Relaxed structures from a DFT study of an adlayer of TiCp on Al-terminated γ-TiAl(110)

They can include metastable forms and reference structures, such as a clean host or a free molecule. Learned potentials proposed many of the starting structures, and made any amorphous part.

A slab (Al64C40H40Ti56, net moment 3.9 μB), relaxed in rev-vdW-DF2 with the first 64 atoms held:
200
Lattice="13.8647 0 0 -4.3372 13.1689 0 0 0 27.5" pbc="T T F"
Al 5.795 0.823 6
Al 12.727 0.823 6
Al 3.519 2.469 6
Al 10.452 2.469 6
Al 1.244 4.115 6
Al 8.177 4.115 6
Al -1.031 5.761 6
Al 5.901 5.761 6
Al 3.626 7.407 6
Al 10.559 7.407 6
Al 1.351 9.054 6
Al 8.283 9.054 6
Al -0.924 10.7 6
Al 6.008 10.7 6
Al -3.2 12.346 6
Al 3.733 12.346 6
Ti 3.466 0 7.404
Ti 10.399 0 7.404
Ti 1.191 1.646 7.404
Ti 8.123 1.646 7.404
Ti -1.084 3.292 7.404
Ti 5.848 3.292 7.404
Ti 3.573 4.938 7.404
Ti 10.505 4.938 7.404
Ti 1.298 6.584 7.404
Ti 8.23 6.584 7.404
Ti -0.978 8.23 7.404
Ti 5.955 8.23 7.404
Ti -3.253 9.877 7.404
Ti 3.679 9.877 7.404
Ti 1.404 11.523 7.404
Ti 8.337 11.523 7.404
Al 5.795 0.823 8.808
Al 12.727 0.823 8.808
Al 3.519 2.469 8.808
Al 10.452 2.469 8.808
Al 1.244 4.115 8.808
Al 8.177 4.115 8.808
Al -1.031 5.761 8.808
Al 5.901 5.761 8.808
Al 3.626 7.407 8.808
Al 10.559 7.407 8.808
Al 1.351 9.054 8.808
Al 8.283 9.054 8.808
Al -0.924 10.7 8.808
Al 6.008 10.7 8.808
Al -3.2 12.346 8.808
Al 3.733 12.346 8.808
Ti 3.466 0 10.212
Ti 10.399 0 10.212
Ti 1.191 1.646 10.212
Ti 8.123 1.646 10.212
Ti -1.084 3.292 10.212
Ti 5.848 3.292 10.212
Ti 3.573 4.938 10.212
Ti 10.505 4.938 10.212
Ti 1.298 6.584 10.212
Ti 8.23 6.584 10.212
Ti -0.978 8.23 10.212
Ti 5.955 8.23 10.212
Ti -3.253 9.877 10.212
Ti 3.679 9.877 10.212
Ti 1.404 11.523 10.212
Ti 8.337 11.523 10.212
Al 5.787 0.848 11.582
Al 12.731 0.816 11.607
Al 3.498 2.482 11.611
Al 10.449 2.466 11.622
Al 1.215 4.116 11.639
Al 8.161 4.118 11.594
Al 5.885 5.778 11.607
Al 3.619 7.421 11.646
Al 8.312 9.039 11.613
Al 1.355 9.06 11.641
Al -0.906 10.698 11.644
Al 6.024 10.7 11.587
Al -3.18 12.333 11.614
Al 3.743 12.348 11.604
Al -1.042 5.747 11.66
Al 10.564 7.386 11.662
Ti 8.126 1.636 12.941
Ti 6.066 13.167 12.94
Ti 3.503 0.042 13.026
Ti 1.147 1.599 13.026
Ti 5.811 3.326 13.033
Ti 12.739 3.265 13.041
Ti 10.458 4.881 13.044
Ti 3.51 4.968 13.017
Ti 8.212 6.536 13.037
Ti -0.95 8.197 13.03
Ti 6.01 8.287 13.019
Ti -3.197 9.848 13.015
Ti 3.702 9.899 12.99
Ti 8.37 11.501 13.017
Ti 1.438 11.6 12.975
Ti 1.254 6.606 13.089
Al 5.841 0.878 14.291
Al 3.496 2.484 14.311
Al 8.133 4.047 14.303
Al 5.865 5.804 14.291
Al 8.337 9.028 14.337
Al 6.048 10.744 14.295
Al -3.164 12.333 14.336
Al 12.694 0.769 14.361
Al 1.191 4.098 14.39
Al 3.638 7.448 14.413
Al 1.382 9.12 14.449
Al 3.787 12.426 14.416
Al -1.101 5.724 14.516
Al -0.895 10.746 14.479
Al 10.381 2.357 14.553
Al 10.582 7.356 14.555
Ti 3.726 4.835 15.781
Ti -3.25 9.898 15.836
Ti 3.801 10.034 15.764
Ti 1.439 11.642 15.759
Ti 12.692 3.091 15.916
Ti 10.324 4.749 15.932
Ti -0.901 8.361 15.875
H 6.159 12.849 16.12
H 3.529 0.497 16.257
H 6.139 8.213 16.298
H 8.196 1.01 16.411
H 1.708 2.149 16.425
H 7.412 5.614 16.353
H 1.317 6.442 16.443
H 8.413 11.853 16.359
H 6.26 3.672 16.68
C 4.307 0.018 16.848
H 6.049 1.447 16.758
C 8.305 5.405 16.93
C 5.502 8.858 16.902
H 6.572 10.834 16.915
C 10.153 0.138 17.045
C 5.65 0.471 17.031
C 0.841 2.436 17.014
H 9.25 7.411 16.991
C 9.046 11.23 16.99
C 0.644 7.036 17.06
C 8.93 0.848 17.198
C 5.395 4.038 17.224
H 1.084 4.656 17.226
H 7.881 9.312 17.188
C 5.702 10.242 17.162
H 13.637 0.505 17.339
H -1.167 5.759 17.27
C 9.261 6.378 17.31
H 1.786 8.924 17.274
H 4.115 2.203 17.416
Ti 10.549 2.375 17.409
C 0.501 3.768 17.414
H 3.804 7.52 17.411
C 8.782 9.884 17.365
H -3.025 12.532 17.413
C -0.165 1.574 17.465
C 4.243 3.268 17.533
C -0.66 6.685 17.495
C 0.892 8.36 17.479
C 4.271 8.489 17.491
H -1.048 11.334 17.468
C -3.542 11.582 17.511
C -0.164 11.95 17.502
H 7.984 3.309 17.599
C 8.631 4.173 17.565
C 5.161 5.374 17.649
H 5.853 6.208 17.601
C 1.984 12.673 17.825
C 4.614 10.706 17.944
C 10.213 5.751 18.137
C 9.875 9.425 18.134
C 1.08 11.631 18.105
C 12.747 2.363 18.188
C -0.679 3.718 18.179
C 3.319 4.119 18.177
C 3.865 5.415 18.23
C -1.209 7.798 18.173
C -0.252 8.83 18.16
C 3.736 9.624 18.15
C -3.042 10.465 18.223
H 2.989 12.747 18.199
C 10.816 0.134 18.289
C 9.838 4.39 18.3
H 4.527 11.692 18.375
H 7.445 12.845 18.493
C 8.848 1.279 18.555
H 2.393 3.805 18.637
H 11.073 6.187 18.619
H 9.911 8.472 18.647
H 3.395 6.261 18.723
H -2.165 7.867 18.666
H -0.362 9.782 18.655
H 1.3 10.775 18.728
H -1.114 4.523 18.759
H 2.855 9.632 18.779
H -2.144 10.447 18.826
H 8.022 1.819 19.015
H 12.087 1.959 18.961
H 10.238 3.743 19.102
C 10.019 0.848 19.226
H 10.253 1.013 20.277

A slab (Al64C40H40Ti56, net moment 3.1 μB), relaxed in rev-vdW-DF2 with the first 64 atoms held:
200
Lattice="13.8647 0 0 -4.3372 13.1689 0 0 0 27.5" pbc="T T F"
Al 5.795 0.823 6
Al 12.727 0.823 6
Al 3.519 2.469 6
Al 10.452 2.469 6
Al 1.244 4.115 6
Al 8.177 4.115 6
Al -1.031 5.761 6
Al 5.901 5.761 6
Al 3.626 7.407 6
Al 10.559 7.407 6
Al 1.351 9.054 6
Al 8.283 9.054 6
Al -0.924 10.7 6
Al 6.008 10.7 6
Al -3.2 12.346 6
Al 3.733 12.346 6
Ti 3.466 0 7.404
Ti 10.399 0 7.404
Ti 1.191 1.646 7.404
Ti 8.123 1.646 7.404
Ti -1.084 3.292 7.404
Ti 5.848 3.292 7.404
Ti 3.573 4.938 7.404
Ti 10.505 4.938 7.404
Ti 1.298 6.584 7.404
Ti 8.23 6.584 7.404
Ti -0.978 8.23 7.404
Ti 5.955 8.23 7.404
Ti -3.253 9.877 7.404
Ti 3.679 9.877 7.404
Ti 1.404 11.523 7.404
Ti 8.337 11.523 7.404
Al 5.795 0.823 8.808
Al 12.727 0.823 8.808
Al 3.519 2.469 8.808
Al 10.452 2.469 8.808
Al 1.244 4.115 8.808
Al 8.177 4.115 8.808
Al -1.031 5.761 8.808
Al 5.901 5.761 8.808
Al 3.626 7.407 8.808
Al 10.559 7.407 8.808
Al 1.351 9.054 8.808
Al 8.283 9.054 8.808
Al -0.924 10.7 8.808
Al 6.008 10.7 8.808
Al -3.2 12.346 8.808
Al 3.733 12.346 8.808
Ti 3.466 0 10.212
Ti 10.399 0 10.212
Ti 1.191 1.646 10.212
Ti 8.123 1.646 10.212
Ti -1.084 3.292 10.212
Ti 5.848 3.292 10.212
Ti 3.573 4.938 10.212
Ti 10.505 4.938 10.212
Ti 1.298 6.584 10.212
Ti 8.23 6.584 10.212
Ti -0.978 8.23 10.212
Ti 5.955 8.23 10.212
Ti -3.253 9.877 10.212
Ti 3.679 9.877 10.212
Ti 1.404 11.523 10.212
Ti 8.337 11.523 10.212
Al 5.778 0.848 11.586
Al 12.718 0.811 11.591
Al 3.491 2.476 11.616
Al 10.438 2.46 11.614
Al 1.212 4.11 11.648
Al 8.145 4.12 11.605
Al 5.892 5.783 11.629
Al 8.32 9.033 11.614
Al 1.368 9.06 11.646
Al -0.893 10.694 11.641
Al 6.027 10.705 11.587
Al -3.178 12.326 11.599
Al 3.742 12.353 11.608
Al -1.034 5.741 11.664
Al 3.631 7.428 11.65
Al 10.575 7.386 11.657
Ti 8.096 1.647 12.934
Ti 3.498 0.03 13.029
Ti 10.385 0.014 12.951
Ti 1.135 1.578 13.017
Ti 12.724 3.243 13.035
Ti 5.79 3.325 13.041
Ti 10.45 4.875 13.015
Ti 3.512 4.968 13.007
Ti -0.916 8.189 13.033
Ti 6.034 8.3 13.036
Ti -3.17 9.843 12.994
Ti 3.72 9.913 12.998
Ti 8.373 11.494 13
Ti 1.448 11.603 12.987
Ti 8.22 6.525 13.072
Ti 1.282 6.605 13.095
Al 12.667 0.754 14.302
Al 5.809 0.886 14.311
Al 3.46 2.474 14.332
Al 8.098 4.045 14.349
Al 8.378 9.043 14.333
Al 6.064 10.779 14.299
Al -3.163 12.285 14.294
Al 1.19 4.066 14.405
Al 5.882 5.806 14.353
Al 3.662 7.467 14.423
Al -1.071 5.69 14.511
Al 10.62 7.371 14.485
Al 1.416 9.122 14.47
Al -0.872 10.711 14.48
Al 3.784 12.476 14.457
Al 10.323 2.343 14.55
Ti 3.644 4.892 15.736
Ti 10.369 4.753 15.822
Ti -3.205 9.882 15.838
Ti 3.821 10.095 15.764
Ti 1.423 11.647 15.776
Ti 12.656 3.046 15.866
Ti -0.814 8.283 15.899
H 6.347 8.511 16.239
H 3.344 0.294 16.343
H 0.708 0.66 16.32
H 7.853 1.608 16.29
H 8.195 6.616 16.35
H 1.281 6.148 16.438
H 8.548 11.912 16.43
H 10.057 0.11 16.504
H 6.008 3.412 16.749
H 5.754 1.463 16.787
C 0.187 1.401 16.917
H 1.662 3.039 16.879
C 5.663 9.092 16.855
H 6.542 11.166 16.936
C -0.163 13.046 16.912
C 8.835 5.993 16.973
C 0.666 6.812 17.043
C 9.141 11.235 17.04
C 5.469 0.453 17.061
H 7.883 9.372 17.113
C 8.413 1.454 17.21
C 0.701 2.683 17.216
C 5.182 3.916 17.243
H 10.684 7.185 17.165
H 1.937 8.618 17.249
C 5.727 10.483 17.158
C 9.595 0.662 17.32
H -1.19 5.626 17.311
H 4.138 7.568 17.3
C 8.81 9.881 17.325
H 7.5 4.304 17.446
C 10.12 6.305 17.439
C 4.482 8.579 17.425
H 12.178 0.38 17.506
C 12.792 1.268 17.528
H 3.664 2.283 17.456
C 3.922 3.334 17.537
C 8.5 4.704 17.526
H 5.957 6.006 17.519
C -0.644 6.538 17.507
C 1.01 8.114 17.465
Ti 10.134 2.869 17.647
C 5.137 5.295 17.587
H -0.976 11.101 17.559
C -3.453 11.501 17.616
C -0.157 11.799 17.564
H -2.917 12.443 17.613
C 1.922 12.721 17.826
C 4.59 10.806 17.941
C -0.247 3.375 17.996
C 3.094 4.361 18.062
C 3.838 5.556 18.098
C 9.859 9.329 18.094
C 3.825 9.632 18.112
C 1.131 11.594 18.124
C 12.482 2.516 18.161
C -1.108 7.669 18.218
C -0.09 8.646 18.184
H 2.926 12.898 18.167
C 10.552 5.241 18.312
C -3.014 10.318 18.261
H -0.133 4.36 18.438
H 4.396 11.771 18.387
C 8.103 1.957 18.499
H 2.095 4.252 18.465
H 3.469 6.476 18.538
H 9.839 8.344 18.542
C 10.006 0.704 18.677
C 9.381 4.45 18.697
H 2.942 9.53 18.732
H -0.133 9.6 18.688
H 1.448 10.755 18.728
H 7.261 2.595 18.755
H -2.042 7.753 18.759
H 11.442 5.318 18.935
H -2.124 10.218 18.871
H 11.767 2.635 19
H 10.873 0.207 19.108
C 9.092 1.509 19.401
H 9.016 4.341 19.727
H 9.152 1.754 20.459

A slab (Al64C40H40Ti56, net moment 3.3 μB), relaxed in rev-vdW-DF2 with the first 64 atoms held:
200
Lattice="13.8647 0 0 -4.3372 13.1689 0 0 0 27.5" pbc="T T F"
Al 5.795 0.823 6
Al 12.727 0.823 6
Al 3.519 2.469 6
Al 10.452 2.469 6
Al 1.244 4.115 6
Al 8.177 4.115 6
Al -1.031 5.761 6
Al 5.901 5.761 6
Al 3.626 7.407 6
Al 10.559 7.407 6
Al 1.351 9.054 6
Al 8.283 9.054 6
Al -0.924 10.7 6
Al 6.008 10.7 6
Al -3.2 12.346 6
Al 3.733 12.346 6
Ti 3.466 0 7.404
Ti 10.399 0 7.404
Ti 1.191 1.646 7.404
Ti 8.123 1.646 7.404
Ti -1.084 3.292 7.404
Ti 5.848 3.292 7.404
Ti 3.573 4.938 7.404
Ti 10.505 4.938 7.404
Ti 1.298 6.584 7.404
Ti 8.23 6.584 7.404
Ti -0.978 8.23 7.404
Ti 5.955 8.23 7.404
Ti -3.253 9.877 7.404
Ti 3.679 9.877 7.404
Ti 1.404 11.523 7.404
Ti 8.337 11.523 7.404
Al 5.795 0.823 8.808
Al 12.727 0.823 8.808
Al 3.519 2.469 8.808
Al 10.452 2.469 8.808
Al 1.244 4.115 8.808
Al 8.177 4.115 8.808
Al -1.031 5.761 8.808
Al 5.901 5.761 8.808
Al 3.626 7.407 8.808
Al 10.559 7.407 8.808
Al 1.351 9.054 8.808
Al 8.283 9.054 8.808
Al -0.924 10.7 8.808
Al 6.008 10.7 8.808
Al -3.2 12.346 8.808
Al 3.733 12.346 8.808
Ti 3.466 0 10.212
Ti 10.399 0 10.212
Ti 1.191 1.646 10.212
Ti 8.123 1.646 10.212
Ti -1.084 3.292 10.212
Ti 5.848 3.292 10.212
Ti 3.573 4.938 10.212
Ti 10.505 4.938 10.212
Ti 1.298 6.584 10.212
Ti 8.23 6.584 10.212
Ti -0.978 8.23 10.212
Ti 5.955 8.23 10.212
Ti -3.253 9.877 10.212
Ti 3.679 9.877 10.212
Ti 1.404 11.523 10.212
Ti 8.337 11.523 10.212
Al 5.798 0.843 11.591
Al 12.745 0.815 11.606
Al 3.504 2.495 11.633
Al 10.461 2.454 11.62
Al 1.229 4.115 11.638
Al 8.172 4.109 11.594
Al 5.896 5.787 11.601
Al 3.616 7.427 11.64
Al 10.571 7.373 11.642
Al 8.291 9.036 11.597
Al 1.345 9.065 11.624
Al -0.922 10.701 11.649
Al 6.022 10.697 11.593
Al -3.184 12.331 11.63
Al 3.725 12.35 11.593
Al -1.039 5.751 11.661
Ti 6.081 13.153 12.922
Ti 3.512 0.068 12.978
Ti 8.107 1.613 12.966
Ti 12.779 3.277 13.038
Ti 5.855 3.361 13.008
Ti 10.466 4.844 13.013
Ti 3.554 4.986 13
Ti 8.227 6.535 13.015
Ti -0.939 8.256 13.028
Ti 5.989 8.292 13.019
Ti 10.593 9.789 13.019
Ti 3.676 9.906 12.979
Ti 8.373 11.486 13.032
Ti 1.174 1.6 13.065
Ti 1.271 6.594 13.065
Ti 1.407 11.575 13.054
Al 12.686 0.775 14.337
Al 5.838 0.899 14.324
Al 8.162 4.053 14.329
Al 5.927 5.829 14.317
Al 8.283 9.004 14.335
Al 6.039 10.733 14.312
Al 3.782 12.391 14.3
Al 3.52 2.53 14.416
Al 1.233 4.127 14.399
Al 3.641 7.493 14.422
Al 1.344 9.091 14.378
Al -3.153 12.318 14.381
Al 10.432 2.346 14.521
Al -1.087 5.71 14.513
Al 10.532 7.332 14.473
Al -0.951 10.708 14.482
Ti 3.61 0.015 15.679
Ti 3.714 5.07 15.692
Ti 3.804 9.985 15.72
Ti -1.101 8.219 15.818
Ti 12.811 3.106 15.922
Ti 10.424 4.693 15.909
Ti 10.489 9.982 15.854
H 8.171 1.22 16.119
H 8.126 11.842 16.222
H 6.017 12.806 16.15
H 1.068 1.071 16.326
H 8.127 6.581 16.335
H 5.88 3.274 16.537
H 1.233 6.464 16.485
H 2.26 12.848 16.632
H 7.545 9.246 16.759
H 0.584 10.787 16.758
H 1.769 3.586 16.931
H 1.524 9.081 16.932
C 8.692 11.18 16.875
C 9.964 0.186 17.005
C 8.789 1.001 16.989
C 0.503 1.758 16.957
C 8.752 5.971 16.985
C 0.547 7.1 17.042
C 1.238 12.894 16.993
C 5.24 3.967 17.08
H 6.395 5.897 17.069
C 8.428 9.793 17.083
C 0.368 11.781 17.112
H 7.634 4.042 17.23
Ti 10.652 2.286 17.345
C 0.883 3.083 17.289
C 5.48 5.354 17.262
H 10.491 7.31 17.258
H 5.654 8.22 17.308
C 0.686 8.49 17.263
C 8.516 4.645 17.398
H 6.25 10.846 17.397
H -1.119 5.736 17.498
C 10.022 6.369 17.49
C 4.964 9.028 17.54
C 5.268 10.414 17.528
C 4.945 0.836 17.604
C 13.15 1.464 17.637
H 3.464 2.72 17.578
C 3.949 3.682 17.592
C -0.685 6.714 17.613
C 9.85 11.52 17.615
H 12.722 0.477 17.729
H 5.396 1.806 17.742
H -3.554 12.499 17.667
C 4.073 11.123 17.837
C -0.801 12.214 17.798
C 4.347 5.906 17.9
H 3.006 7.987 17.915
C 3.587 8.895 17.856
C -0.433 8.954 17.998
C 9.408 9.302 17.981
H -1.65 11.602 18.046
H 3.949 12.183 17.988
C 3.679 0.422 18.081
C -0.091 3.633 18.135
C 3.389 4.885 18.084
C 3.053 10.184 18.051
C 9.648 4.232 18.166
C 10.564 5.314 18.244
C -1.288 7.851 18.207
C 10.452 0.163 18.338
C 8.575 1.473 18.302
H 4.299 6.898 18.309
C 10.298 10.352 18.286
C 12.775 2.644 18.362
H 9.398 8.323 18.439
H -0.566 9.948 18.399
H 2.044 10.428 18.364
H 2.943 1.04 18.594
H 7.767 2.131 18.618
H -0.055 4.612 18.599
H 2.422 4.998 18.569
H 6.96 12.754 18.705
H -2.206 7.87 18.783
H 9.631 3.416 18.9
H 11.458 5.324 18.856
H -2.739 10.281 18.986
C 9.619 0.983 19.136
H 12.031 2.691 19.17
H 9.728 1.16 20.205

A slab (Al64C45H45Ti57, net moment 1.3 μB), relaxed in rev-vdW-DF2 with the first 64 atoms held:
211
Lattice="13.8647 0 0 -4.3372 13.1689 0 0 0 27.5" pbc="T T F"
Al 5.795 0.823 6
Al 12.727 0.823 6
Al 3.519 2.469 6
Al 10.452 2.469 6
Al 1.244 4.115 6
Al 8.177 4.115 6
Al -1.031 5.761 6
Al 5.901 5.761 6
Al 3.626 7.407 6
Al 10.559 7.407 6
Al 1.351 9.054 6
Al 8.283 9.054 6
Al -0.924 10.7 6
Al 6.008 10.7 6
Al -3.2 12.346 6
Al 3.733 12.346 6
Ti 3.466 0 7.404
Ti 10.399 0 7.404
Ti 1.191 1.646 7.404
Ti 8.123 1.646 7.404
Ti -1.084 3.292 7.404
Ti 5.848 3.292 7.404
Ti 3.573 4.938 7.404
Ti 10.505 4.938 7.404
Ti 1.298 6.584 7.404
Ti 8.23 6.584 7.404
Ti -0.978 8.23 7.404
Ti 5.955 8.23 7.404
Ti -3.253 9.877 7.404
Ti 3.679 9.877 7.404
Ti 1.404 11.523 7.404
Ti 8.337 11.523 7.404
Al 5.795 0.823 8.808
Al 12.727 0.823 8.808
Al 3.519 2.469 8.808
Al 10.452 2.469 8.808
Al 1.244 4.115 8.808
Al 8.177 4.115 8.808
Al -1.031 5.761 8.808
Al 5.901 5.761 8.808
Al 3.626 7.407 8.808
Al 10.559 7.407 8.808
Al 1.351 9.054 8.808
Al 8.283 9.054 8.808
Al -0.924 10.7 8.808
Al 6.008 10.7 8.808
Al -3.2 12.346 8.808
Al 3.733 12.346 8.808
Ti 3.466 0 10.212
Ti 10.399 0 10.212
Ti 1.191 1.646 10.212
Ti 8.123 1.646 10.212
Ti -1.084 3.292 10.212
Ti 5.848 3.292 10.212
Ti 3.573 4.938 10.212
Ti 10.505 4.938 10.212
Ti 1.298 6.584 10.212
Ti 8.23 6.584 10.212
Ti -0.978 8.23 10.212
Ti 5.955 8.23 10.212
Ti -3.253 9.877 10.212
Ti 3.679 9.877 10.212
Ti 1.404 11.523 10.212
Ti 8.337 11.523 10.212
Al 5.793 0.823 11.604
Al 12.702 0.841 11.638
Al 3.522 2.466 11.632
Al 1.251 4.087 11.587
Al 8.179 4.126 11.62
Al -1.05 5.763 11.575
Al 10.55 7.401 11.634
Al 1.387 9.047 11.59
Al 8.295 9.062 11.603
Al -0.918 10.701 11.584
Al 5.996 10.725 11.599
Al 3.735 12.319 11.634
Al -3.218 12.353 11.563
Al 10.424 2.494 11.666
Al 5.904 5.765 11.655
Al 3.648 7.397 11.657
Ti 3.457 0.011 12.944
Ti 1.313 6.546 12.912
Ti 8.071 1.612 13.044
Ti 12.761 3.31 12.991
Ti -0.958 8.258 12.974
Ti 6.008 8.303 12.975
Ti 10.606 9.863 13.008
Ti 1.41 11.472 13.003
Ti 8.324 11.59 12.995
Ti 10.352 0.043 13.062
Ti 1.15 1.627 13.064
Ti 5.881 3.323 13.094
Ti 3.561 4.862 13.051
Ti 10.51 4.981 13.072
Ti 8.219 6.588 13.085
Ti 3.703 9.827 13.188
Al -3.317 12.363 14.189
Al 5.688 0.79 14.323
Al 1.274 4.095 14.284
Al 8.209 4.115 14.342
Al -1.008 5.818 14.267
Al 1.312 8.947 14.315
Al 8.339 9.095 14.321
Al -0.824 10.685 14.286
Al 6.045 10.823 14.325
Al 3.516 2.42 14.384
Al 10.592 7.459 14.411
Al 3.723 12.303 14.384
Al 5.847 5.843 14.479
Al 3.619 7.281 14.506
Al 12.626 0.834 14.646
Al 10.426 2.489 14.601
Ti -1.308 12.927 15.695
Ti 7.818 1.569 15.768
Ti -0.991 3.425 15.773
Ti 5.887 8.575 15.765
Ti -2.882 10.28 15.771
Ti 10.453 5.031 16.038
H -0.049 6.446 16.203
H 0.145 8.511 16.208
Ti 3.213 9.31 16.244
H 0.882 1.209 16.262
H 1.19 12.712 16.435
H 1.873 4.661 16.491
H 7.843 6.393 16.545
H 6.245 11.691 16.494
H 7.695 3.715 16.558
C -0.201 5.431 16.573
H -1.623 7.901 16.699
C 1.086 8.746 16.71
H 3.5 3.995 16.765
C 0.834 4.472 16.75
H 6.056 4.453 16.799
H 8.467 10.274 16.758
C 6.28 10.636 16.787
C 6.281 0.21 16.858
H 9.738 8.665 16.933
C 8.528 4.298 16.978
H 9.934 11.741 16.994
H 3.694 11.979 17.017
C 1.383 0.595 17.063
C 8.498 5.724 17.102
C 7.486 9.928 17.071
C -2.98 12.303 17.067
C -1.389 4.98 17.249
H 0.74 10.903 17.163
C 3.281 12.967 17.185
H 1.712 6.683 17.325
Ti 4.279 6.936 17.284
H 5.149 2.073 17.386
C 1.928 7.746 17.362
C 5.2 9.885 17.385
C 1.277 9.989 17.4
C 6.055 1.482 17.464
C 3.985 4.579 17.546
C 2.649 0.999 17.638
Ti 13.123 1.4 17.642
C 5.378 4.832 17.552
H 11.812 5.775 17.635
C -2.018 8.429 17.564
C 10.525 8.973 17.638
C 0.379 3.479 17.699
H 2.977 2.021 17.808
C 7.202 8.763 17.79
H 4.29 10.374 17.782
C -1.807 11.857 17.759
C 9.515 3.796 17.89
C 8.203 0.837 17.972
H 9.796 2.761 18.012
C -0.997 3.785 18.03
C 5.782 8.681 17.977
C 9.442 6.078 18.091
H 7.923 8.031 18.131
H -1.586 10.841 18.088
C -1.017 13 18.063
C 7.221 1.848 18.151
H 1.075 2.893 18.305
H 9.183 0.815 18.431
H 9.704 7.076 18.43
C 2.655 8.426 18.407
C 2.256 9.817 18.38
H 6.327 12.773 18.392
C 10.02 4.891 18.599
H 8.67 11.537 18.584
H -0.058 12.973 18.575
H 7.356 2.775 18.699
C 3.421 5.195 18.693
C 5.69 5.587 18.707
H 5.309 8.12 18.804
C -1.421 8.561 18.829
C 11.547 0.02 18.866
H 12.365 3.536 18.956
H 2.372 5.187 18.984
H 6.68 5.936 18.993
C 10.315 9.391 18.988
C 8.455 12.529 18.961
H -0.406 8.267 19.091
H 2.615 10.588 19.061
H 3.1 7.967 19.289
H 10.786 4.863 19.37
C 4.479 5.819 19.412
H 9.404 9.821 19.399
C 11.661 1.268 19.528
C 13.689 0.196 19.671
H 10.868 1.999 19.674
C -2.373 9.142 19.704
H -3.471 13.14 19.891
C 12.992 1.376 20.025
H 4.383 6.349 20.359
H -0.465 2.214 20.589
H -2.205 9.388 20.752
